Relaxed structures: P21/m Bi2In4S9(101) on P-3m1 ThCu2P2(0001)

1 cell of Bi2In4S9(101) on 6 of ThCu2P2(0001), with [010] along [11-20]; the film is strained by +2.0% and +1.9% in the plane and −1.6% along its normal. The learned potential PET-MAD placed the film on the substrate, for up to three pairs of terminations. DFT then relaxed up to 6 Å on each side of the interface, with the rest of the substrate held and the rest of the film rigid, and the same atoms of each slab alone.

The interface (12 Bi, 48 Cu, 24 In, 48 P, 54 S and 24 Th atoms), relaxed in r2SCAN+rVV10:
210
Lattice="3.9978 0 0 0 20.7734 0 0 0 64.8" pbc="T T F"
Cu 1.995 1.153 6.723
Cu 3.994 4.615 6.723
Cu 1.995 8.077 6.723
Cu 3.994 11.539 6.723
Cu 1.995 15.001 6.723
Cu 3.994 18.464 6.723
P 3.994 2.308 6.942
P 1.995 5.77 6.942
P 3.994 9.232 6.942
P 1.995 12.694 6.942
P 3.994 16.156 6.942
P 1.995 19.619 6.942
Th 3.993 0 8.729
Th 1.994 3.462 8.729
Th 3.993 6.924 8.729
Th 1.994 10.386 8.729
Th 3.993 13.848 8.729
Th 1.994 17.311 8.729
P 1.997 1.154 10.457
P 3.996 4.616 10.457
P 1.997 8.079 10.457
P 3.996 11.541 10.457
P 1.997 15.003 10.457
P 3.996 18.465 10.457
Cu 0 2.308 11.097
Cu 1.999 5.77 11.097
Cu 0 9.233 11.097
Cu 1.999 12.695 11.097
Cu 0 16.157 11.097
Cu 1.999 19.619 11.097
Cu 1.999 1.154 12.855
Cu 0 4.616 12.855
Cu 1.999 8.079 12.855
Cu 0 11.541 12.855
Cu 1.999 15.003 12.855
Cu 0 18.465 12.855
P 0 2.308 13.472
P 1.999 5.77 13.472
P 0 9.233 13.472
P 1.999 12.695 13.472
P 0 16.157 13.472
P 1.999 19.619 13.472
Th 0 0 15.214
Th 1.999 3.462 15.214
Th 0 6.925 15.214
Th 1.999 10.387 15.214
Th 0 13.849 15.214
Th 1.999 17.311 15.214
P 1.999 1.154 16.956
P 0 4.616 16.956
P 1.999 8.079 16.956
P 0 11.541 16.956
P 1.999 15.003 16.956
P 0 18.465 16.956
Cu 0 2.308 17.572
Cu 1.999 5.77 17.572
Cu 0 9.233 17.572
Cu 1.999 12.695 17.572
Cu 0 16.157 17.572
Cu 1.999 19.619 17.572
Cu 1.999 1.154 19.331
Cu 0 4.616 19.331
Cu 1.999 8.079 19.331
Cu 0 11.541 19.331
Cu 1.999 15.003 19.331
Cu 0 18.465 19.331
P 0 2.308 19.947
P 1.999 5.77 19.947
P 0 9.233 19.947
P 1.999 12.695 19.947
P 0 16.157 19.947
P 1.999 19.619 19.947
Th 0 0 21.689
Th 1.999 3.462 21.689
Th 0 6.925 21.689
Th 1.999 10.387 21.689
Th 0 13.849 21.689
Th 1.999 17.311 21.689
P 1.999 1.154 23.431
P 0 4.616 23.431
P 1.999 8.079 23.431
P 0 11.541 23.431
P 1.999 15.003 23.431
P 0 18.465 23.431
Cu 0 2.308 24.047
Cu 1.999 5.77 24.047
Cu 0 9.233 24.047
Cu 1.999 12.695 24.047
Cu 0 16.157 24.047
Cu 1.999 19.619 24.047
Cu 2.297 0.979 25.777
Cu 0.268 4.485 25.797
Cu 2.208 7.964 25.8
Cu 0.179 11.442 25.806
Cu 2.191 14.875 25.815
Cu 0.26 18.276 25.79
P 0.301 2.152 26.38
P 2.246 5.645 26.414
P 0.191 9.128 26.404
P 2.168 12.596 26.418
P 0.19 16.009 26.424
P 2.269 19.43 26.376
Th 2.303 3.29 28.078
Th 0.231 6.856 28.14
Th 0.277 20.547 28.097
Th 2.171 10.329 28.168
Th 0.154 13.738 28.233
Th 2.18 17.142 28.22
P 2.323 0.936 29.78
P 0.347 4.512 29.872
P 2.211 8.022 29.909
P 0.152 11.426 29.928
P 0.174 18.32 29.915
P 2.144 14.874 29.972
Cu 0.361 1.956 30.324
Cu 0.202 9.139 30.26
Cu 2.251 5.815 30.483
Cu 2.139 12.56 30.478
Cu 0.14 16.032 30.524
Cu 2.179 19.445 30.474
Bi 2.633 3.408 31.932
S 0.611 1.856 32.718
S 1.854 12.551 32.833
S 2.716 5.907 32.918
S 3.893 16.125 32.934
S 1.706 19.336 32.858
In 3.848 13.775 33.702
In 1.885 17.215 34.235
Bi 3.622 20.589 34.311
S 3.726 9.522 34.412
In 1.13 5.05 34.645
In 1.742 11.008 35.125
S 3.3 3.625 35.469
S 3.745 12.713 35.935
S 3.681 18.48 35.906
S 1.635 0.815 36.227
S 1.696 15.657 36.173
S 1.59 6.812 36.276
In 3.671 8.52 36.778
S 1.67 10.002 37.518
In 3.668 14.854 37.527
In 3.674 2.383 37.662
Bi 1.671 19.566 37.81
In 1.669 5.884 38.655
S 1.673 3.438 38.887
S 1.671 13.525 38.897
S 3.67 0.187 39.046
S 3.668 7.268 39.188
S 3.671 16.434 39.61
Bi 3.666 11.335 39.815
Bi 1.672 15.188 40.923
S 1.668 10.09 41.129
S 1.671 19.259 41.552
S 1.67 5.563 41.69
S 3.667 12.996 41.843
S 3.668 2.31 41.852
In 3.67 20.64 42.09
Bi 3.669 6.952 42.934
In 1.668 3.37 43.076
In 1.668 11.671 43.209
S 3.672 16.517 43.214
In 1.671 18.097 43.971
S 3.668 10.353 44.128
S 3.669 4.9 44.491
S 3.667 19.801 44.538
S 1.671 13.597 44.919
S 1.672 7.72 44.96
S 1.669 2.274 45.323
In 3.669 15.302 45.475
In 3.668 0.96 46.24
S 1.67 16.881 46.231
In 3.674 9.262 46.375
Bi 1.671 5.672 46.522
In 1.669 12.763 47.368
S 1.673 10.317 47.6
S 1.671 20.405 47.609
S 3.67 7.066 47.758
S 3.668 14.147 47.9
S 3.671 2.54 48.322
Bi 3.666 18.214 48.528
Bi 1.672 1.294 49.635
S 1.668 16.969 49.842
S 1.671 5.365 50.265
S 1.67 12.442 50.403
S 3.668 9.189 50.565
S 3.667 19.875 50.556
In 3.67 6.745 50.803
Bi 3.669 13.831 51.647
In 1.668 10.249 51.789
S 3.672 2.623 51.927
In 1.668 18.55 51.922
In 1.672 4.135 52.684
S 3.668 17.28 52.895
S 3.669 5.897 53.234
S 3.669 11.783 53.205
S 1.67 20.585 53.48
S 1.672 14.665 53.609
S 1.673 9.166 54.062
In 3.669 1.564 54.309
In 3.672 7.787 54.868
S 1.669 3.053 54.978
In 3.668 16.193 55.145
Bi 1.672 12.687 55.207
In 1.67 19.646 55.784
S 1.679 6.737 56.447
S 1.667 17.258 56.362
S 3.67 14.022 56.481
S 3.669 0.124 56.567
S 3.679 9.842 57.02
Bi 1.679 8.579 58.112

The strained slab of P21/m Bi2In4S9(101) alone (12 Bi, 24 In and 54 S atoms), relaxed in r2SCAN+rVV10:
90
Lattice="3.9978 0 0 0 20.7734 0 0 0 40.32" pbc="T T F"
Bi 3.691 4.047 6.774
S 1.692 2.764 7.86
S 1.682 12.491 8.297
S 3.689 5.872 8.444
S 1.684 19.371 8.391
S 3.681 16.128 8.513
In 3.681 13.737 9.094
In 1.682 17.195 9.731
Bi 3.685 20.697 9.684
S 3.681 9.555 9.894
In 1.688 4.825 10.024
In 1.682 11.052 10.569
S 3.686 3.438 10.807
S 3.683 18.714 11.264
S 3.681 12.806 11.396
S 1.683 6.714 11.649
S 1.684 0.828 11.682
S 1.682 16.097 11.975
In 3.681 8.484 12.2
S 1.683 9.989 12.952
In 3.681 14.841 12.961
In 3.687 2.37 13.097
Bi 1.684 19.553 13.244
In 1.682 5.871 14.09
S 1.686 3.425 14.322
S 1.684 13.512 14.331
S 3.683 0.173 14.48
S 3.681 7.254 14.622
S 3.684 16.421 15.044
Bi 3.679 11.322 15.25
Bi 1.685 15.175 16.357
S 1.681 10.077 16.564
S 1.684 19.246 16.987
S 1.683 5.55 17.124
S 3.68 2.297 17.287
S 3.68 12.982 17.278
In 3.682 20.627 17.525
Bi 3.682 6.939 18.368
In 1.68 3.357 18.511
In 1.681 11.658 18.643
S 3.685 16.504 18.649
In 1.684 18.084 19.405
S 3.681 10.34 19.562
S 3.681 4.887 19.926
S 3.68 19.788 19.973
S 1.685 7.707 20.395
S 1.684 13.584 20.353
S 1.682 2.261 20.757
In 3.682 15.289 20.91
In 3.681 0.947 21.674
S 1.683 16.868 21.665
In 3.687 9.249 21.809
Bi 1.684 5.659 21.957
In 1.682 12.75 22.802
S 1.686 10.304 23.034
S 1.684 20.391 23.044
S 3.683 7.053 23.193
S 3.681 14.133 23.335
S 3.684 2.527 23.757
Bi 3.679 18.201 23.962
Bi 1.685 1.28 25.07
S 1.681 16.956 25.276
S 1.684 5.352 25.699
S 1.683 12.429 25.837
S 3.68 9.176 26
S 3.68 19.861 25.99
In 3.682 6.732 26.238
Bi 3.682 13.818 27.081
In 1.68 10.236 27.223
S 3.685 2.609 27.362
In 1.681 18.537 27.356
In 1.685 4.122 28.118
S 3.681 17.267 28.329
S 3.681 11.77 28.639
S 3.682 5.884 28.668
S 1.683 20.572 28.914
S 1.684 14.652 29.043
S 1.686 9.153 29.497
In 3.681 1.551 29.743
In 3.685 7.774 30.302
S 1.682 3.039 30.413
Bi 1.685 12.674 30.641
In 3.681 16.18 30.579
In 1.682 19.633 31.219
S 1.68 17.244 31.797
S 1.692 6.724 31.881
S 3.683 14.008 31.916
S 3.682 0.111 32.002
S 3.692 9.829 32.455
Bi 1.692 8.566 33.546
